Relaxed surfaces of PrOsSi (I41md)

Miller indices refer to the conventional cell with roughly a = 4.2 Å, c = 14.0 Å. A slab's termination, or an adsorbate's site, needn't be the most stable one. Unless it was free, the lattice is the bulk crystal's, which may come from another functional.

A (001) slab (8 Os, 8 Pr and 8 Si atoms), relaxed in r2SCAN with the first 8 atoms held:
24
Lattice="6.0627 0 0 0 6.0627 0 0 0 28.3136" pbc="T T F"
Os 3.031 0 12.367
Os 0 3.031 12.367
Pr 0 0 13.582
Pr 3.031 3.031 13.582
Si 3.031 0 14.732
Si 0 3.031 14.732
Os 4.547 1.516 15.843
Os 1.516 4.547 15.843
Si 0 0 8.16
Si 3.031 3.031 8.16
Os 1.056 1.975 8.938
Os 5.007 4.087 8.938
Pr 4.404 1.373 10.205
Pr 1.658 4.69 10.205
Si 1.488 1.543 11.208
Si 4.575 4.519 11.208
Pr 1.52 1.512 17.079
Pr 4.543 4.551 17.079
Si 4.545 1.513 18.206
Si 1.518 4.549 18.206
Os 0 0 19.356
Os 3.031 3.031 19.356
Pr 3.031 0 20.381
Pr 0 3.031 20.378

A (112) slab (10 Os, 10 Pr and 10 Si atoms), relaxed in r2SCAN with the first 6 atoms held:
30
Lattice="6.0627 0 0 0 7.584 0 0 0 27.6198" pbc="T T F"
Os 0 2.813 13.337
Os 4.547 6.605 13.337
Pr 1.516 0.134 13.823
Pr 3.031 3.926 13.823
Si 4.547 1.189 14.282
Si 0 4.981 14.282
Os 4.783 1.484 7.937
Os 5.827 5.276 7.937
Pr 1.364 2.738 8.246
Pr 3.183 6.53 8.246
Si 4.398 3.648 8.749
Si 0.149 7.44 8.749
Os 1.666 0.208 10.545
Os 2.881 4 10.545
Pr 4.523 1.406 10.955
Pr 0.024 5.198 10.955
Si 1.452 2.36 11.502
Si 3.095 6.152 11.502
Os 3.018 1.629 16.108
Os 1.529 5.421 16.108
Pr 6.029 2.724 16.586
Pr 4.581 6.516 16.586
Si 1.524 0.001 17.078
Si 3.023 3.793 17.078
Os 0.172 0.422 19.018
Os 4.375 4.214 19.018
Pr 3.019 1.532 19.28
Pr 1.528 5.324 19.28
Si 5.882 2.599 19.719
Si 4.728 6.391 19.719

A (101) slab (8 Os, 8 Pr and 8 Si atoms), relaxed in r2SCAN with the first 10 atoms held:
24
Lattice="4.2869 0 0 -2.1435 7.2748 0 0 0 30.9224" pbc="T T F"
Os 0 4.196 12.543
Si 0 6.455 13.24
Os 0 0.243 13.567
Si 0 2.502 14.264
Pr 2.143 4.725 14.949
Pr 2.143 0.772 15.973
Os 0 2.933 16.64
Si 0 5.192 17.336
Os 2.143 6.254 17.664
Si 0 1.239 18.36
Pr 2.143 3.609 7.846
Os -0.001 5.44 8.722
Si 2.144 0.593 8.848
Os 0.001 1.632 9.109
Si 0 3.689 10.247
Pr 2.143 6.15 10.677
Pr 2.143 2.04 11.853
Pr 2.143 3.456 18.994
Pr 0 6.705 20.01
Os 0 1.669 20.795
Si -0.001 3.974 21.483
Os 2.142 4.954 21.732
Si 2.142 7.172 22.296
Pr 2.143 2.212 22.812

A (105) slab (10 Os, 10 Pr and 10 Si atoms), relaxed in r2SCAN with the first 9 atoms held:
30
Lattice="4.2869 0 0 -2.1435 12.7746 0 0 0 25.8241" pbc="T T F"
Pr 0 3.863 10.898
Os 2.143 1.404 11.045
Si 2.143 9.977 12.446
Pr 0 7.553 12.647
Os 2.143 5.094 12.795
Si 2.143 2.691 13.029
Pr 0 0.266 13.231
Os 0 10.582 13.378
Si 2.143 6.38 14.779
Si 0 4.387 7.828
Pr 2.143 1.772 8.082
Os 2.144 12.191 8.308
Si 2.143 9.878 8.542
Os 2.143 4.814 8.627
Pr 0 7.373 8.664
Si 0 0.806 10.128
Pr 0 11.258 10.262
Os 2.143 8.585 10.461
Si 2.143 6.152 10.605
Pr 0 3.901 15.027
Os 2.144 1.477 15.14
Si 0 11.876 15.336
Pr 2.143 9.552 15.585
Os 0 6.959 15.877
Si 2.144 2.79 17.14
Pr 0 0.442 17.281
Os 0.001 10.876 17.389
Si 0 8.554 17.513
Pr 2.144 5.848 17.748
Os 0 3.513 17.878

A (103) slab (10 Os, 10 Pr and 10 Si atoms), relaxed in r2SCAN with the first 12 atoms held:
30
Lattice="4.2869 0 0 -2.1435 9.4699 0 0 0 30.5085" pbc="T T F"
Os 2.143 7.841 12.468
Si 2.143 5.57 13.287
Si 0 0.107 14.074
Pr 0 3.27 14.08
Os 2.143 0.923 14.829
Pr 0 7.278 14.867
Os 2.143 4.93 15.616
Si 2.143 2.659 16.434
Pr 0 0.359 17.227
Si 2.143 6.666 17.221
Pr 0 4.367 18.014
Os 0 7.482 17.976
Si 0 6.095 7.812
Pr 0.001 9.171 7.887
Os 2.143 6.965 8.345
Pr 2.144 3.703 8.691
Os 0.001 1.244 9.385
Si 2.144 8.441 10.149
Si 0 3.056 10.889
Pr 0 6.222 10.96
Os 2.143 3.854 11.632
Pr 2.143 0.763 11.673
Os 2.143 2.077 18.838
Si 0 9.266 19.517
Pr 2.143 7.022 20.298
Si 2.144 3.817 20.503
Os 0 4.655 21.118
Pr 0 1.46 21.201
Os 0.001 8.773 21.754
Si -0.001 6.548 22.405

A (114) slab (10 Os, 10 Pr and 10 Si atoms), relaxed in r2SCAN with the first 12 atoms held:
30
Lattice="6.0627 0 0 3.0313 9.2241 0 0 0 26.639" pbc="T T F"
Os 7.578 5.929 11.207
Si 3.031 4.095 11.619
Pr 4.547 6.844 12.005
Os 6.063 0.321 12.349
Si 7.578 7.711 12.761
Pr 3.031 1.236 13.147
Os 4.547 3.936 13.492
Si 6.063 2.103 13.903
Pr 7.578 4.852 14.29
Os 6.063 7.552 14.634
Si 4.547 5.719 15.046
Pr 3.031 8.468 15.432
Si 4.622 2.955 8.436
Pr 3.209 5.687 8.515
Os 6.767 3.888 8.592
Si 6.223 6.063 9.276
Os 4.741 7.868 9.276
Os 2.67 2.729 9.714
Pr 7.605 8.995 9.747
Si 1.559 0.702 10.483
Pr 5.921 3.237 11.13
Os 1.505 1.978 15.873
Si 3.041 0.148 16.095
Pr 4.653 2.889 16.579
Os 3.193 5.684 17.026
Si 1.751 3.858 17.261
Pr 6.136 6.63 17.616
Os 4.401 0.028 17.99
Si 2.931 7.534 18.43
Pr 1.633 0.948 18.627

A (104) slab (16 Os, 16 Pr and 16 Si atoms), relaxed in r2SCAN with the first 18 atoms held:
48
Lattice="4.2869 0 0 0 22.0763 0 0 0 26.3598" pbc="T T F"
Os 2.143 2.457 11.343
Os 0 19.014 11.343
Si 2.143 11.13 11.83
Si 0 16.649 11.83
Pr 0 8.741 12.287
Pr 2.143 14.26 12.287
Os 2.143 6.311 12.693
Os 0 11.83 12.693
Si 2.143 3.946 13.18
Si 0 20.503 13.18
Pr 0 1.557 13.637
Pr 2.143 18.114 13.637
Os 0 15.684 14.043
Os 2.143 21.203 14.043
Si 2.143 7.8 14.53
Si 0 13.319 14.53
Pr 0 5.411 14.986
Pr 2.143 10.93 14.986
Si 0 5.163 7.834
Pr 2.143 2.665 8.362
Pr 0 8.21 8.372
Os 2.143 5.908 8.525
Os 0 0.274 8.79
Si 2.143 14.584 9.192
Si 0 20.082 9.27
Pr 0 12.023 9.717
Pr 2.143 17.612 9.709
Os 0 15.107 9.97
Os 2.143 9.57 10.077
Si 0 1.811 10.475
Si 2.143 7.205 10.472
Pr 2.143 21.586 10.855
Pr 0 4.914 10.963
Os 2.143 2.923 15.396
Os 0 8.466 15.562
Si 2.143 0.585 15.876
Si 0 17.141 15.947
Pr 0 20.36 16.287
Pr 2.143 14.712 16.39
Os 0 12.477 16.647
Os 2.143 17.846 16.728
Si 0 10.186 17.059
Si 2.143 4.447 17.227
Pr 0 2.128 17.614
Pr 2.143 7.539 17.559
Os 0 5.254 17.866
Os 2.143 21.845 18.011
Si 2.143 19.553 18.261

A (213) slab (12 Os, 12 Pr and 12 Si atoms), relaxed in r2SCAN with the first 16 atoms held:
36
Lattice="7.584 0 0 1.2116 9.509 0 0 0 25.768" pbc="T T F"
Si 3.612 6.304 10.898
Pr 6.35 7.888 10.902
Os 4.025 1.42 11.323
Pr 2.558 9.338 11.345
Os 7.817 2.869 11.766
Si 6.192 1.144 12.227
Si 2.4 2.593 12.67
Pr 5.138 4.177 12.673
Pr 1.346 5.627 13.116
Os 4.025 7.218 13.095
Os 7.817 8.667 13.538
Si 6.192 6.942 13.999
Pr 3.926 0.466 14.445
Si 2.4 8.391 14.442
Pr 7.718 1.916 14.888
Os 2.813 3.507 14.866
Pr 4.012 7.289 7.887
Os 6.495 8.931 8.034
Os 1.417 0.333 8.377
Si 8.626 8.193 8.707
Pr 6.44 1.869 9.131
Si 3.617 0.477 9.197
Pr 2.648 3.422 9.556
Os 5.101 5.126 9.645
Os 1.493 6.244 9.89
Si 7.33 4.752 10.348
Os 6.594 5.012 15.348
Si 5.012 3.264 15.879
Si 1.168 4.668 16.098
Pr 3.959 6.276 16.098
Pr 7.71 7.7 16.563
Os 2.817 9.1 16.703
Os 5.391 1.29 17.185
Si 5.036 9.113 17.436
Pr 2.707 2.371 17.714
Si 7.553 0.772 17.826
